Relaxed structures: Fm-3m Ca(100) on P-43m Cu3VSe4(100)

4 cells of Ca(100) on 2 of Cu3VSe4(100), with [01-1] along [011]; the film is strained by −0.1% and −0.1% in the plane and +0.1% along its normal. The learned potential PET-MAD placed the film on the substrate, for up to three pairs of terminations. DFT then relaxed up to 6 Å on each side of the interface, with the rest of the substrate held and the rest of the film rigid, and the same atoms of each slab alone.

The interface (Ca20Cu24Se32V8), relaxed in r2SCAN+rVV10:
84
Lattice="5.5464 5.5464 0 -5.5464 5.5464 0 0 0 48" pbc="T T F"
Cu 2.764 2.769 7.393
Se 1.376 1.379 8.541
Se -1.466 4.08 8.486
Se 1.457 7.002 8.483
Se -1.387 9.703 8.541
V 2.77 8.315 9.849
Cu -0.022 2.81 9.877
V 2.768 2.768 9.936
Cu -2.738 5.523 9.874
Cu 2.727 5.563 9.876
Cu 0.015 8.27 9.875
Se 4.125 6.958 11.23
Se 1.412 9.669 11.229
Se 1.412 4.126 11.252
Se -1.422 6.956 11.251
Cu -2.773 2.773 12.658
Cu 2.773 2.773 12.658
Se 1.415 1.415 14.073
Se -1.415 4.131 14.073
Se 4.131 4.131 14.073
Se 1.415 6.962 14.073
V -2.773 2.773 15.431
Cu 0 2.773 15.431
V 2.773 2.773 15.431
Cu -2.773 5.546 15.431
Cu 2.773 5.546 15.431
Cu 0 8.32 15.431
Se -1.415 1.415 16.789
Se -4.131 4.131 16.789
Se 1.415 4.131 16.789
Se -1.415 6.962 16.789
Cu -2.773 2.773 18.204
Cu 2.773 2.773 18.204
Se 1.415 1.415 19.62
Se -1.415 4.131 19.62
Se 4.131 4.131 19.62
Se 1.415 6.962 19.62
V -2.773 2.773 20.978
Cu 0 2.773 20.978
V 2.773 2.773 20.978
Cu -2.773 5.546 20.978
Cu 2.773 5.546 20.978
Cu 0 8.32 20.978
Se -1.415 1.415 22.335
Se -4.131 4.131 22.335
Se 1.415 4.131 22.335
Se -1.415 6.962 22.335
Cu -2.771 2.781 23.723
Cu -2.768 8.323 23.723
Se -1.401 4.209 25.132
Se -4.138 6.95 25.145
Se 1.351 6.964 25.14
Se -1.39 9.7 25.138
V -2.787 2.808 26.419
Cu 0.027 2.841 26.44
Cu 2.731 5.54 26.438
Cu -2.773 5.573 26.524
V -2.762 8.325 26.45
Cu -0.008 8.349 26.521
Se -1.408 1.428 27.9
Se -4.115 4.14 28.102
Se 1.468 4.098 28.143
Se -1.464 7.02 28.182
Ca 1.369 6.897 29.113
Ca -1.333 4.168 29.156
Ca 1.308 1.361 29.289
Ca 4.219 4.251 29.276
Cu 3.924 7.087 30.432
Ca 1.515 4.25 32.075
Ca -1.311 6.87 32.193
Ca 2.23 8.852 32.272
Ca -0.504 0.651 32.675
Ca -0.807 3.671 35.331
Ca -3.58 6.444 35.331
Ca 1.967 6.444 35.331
Ca -0.807 9.217 35.331
Ca -0.805 0.895 38.097
Ca -3.579 3.668 38.097
Ca 1.968 3.668 38.097
Ca -0.805 6.442 38.097
Ca -0.801 3.667 40.785
Ca -3.574 6.44 40.785
Ca 1.972 6.44 40.785
Ca -0.801 9.214 40.785

The strained slab of Fm-3m Ca(100) alone (Ca20), relaxed in r2SCAN+rVV10:
20
Lattice="5.5464 5.5464 0 -5.5464 5.5464 0 0 0 24" pbc="T T F"
Ca -0.866 3.699 6.546
Ca -3.64 6.472 6.546
Ca 1.907 6.472 6.546
Ca -0.866 9.245 6.546
Ca -0.871 0.926 9.235
Ca -3.644 3.7 9.235
Ca 1.902 3.7 9.235
Ca -0.871 6.473 9.235
Ca -0.872 3.702 12
Ca -3.646 6.475 12
Ca 1.901 6.475 12
Ca -0.872 9.249 12
Ca -0.871 0.927 14.765
Ca -3.644 3.7 14.765
Ca 1.902 3.7 14.765
Ca -0.871 6.473 14.765
Ca -0.867 3.699 17.454
Ca -3.64 6.472 17.454
Ca 1.907 6.472 17.454
Ca -0.867 9.245 17.454
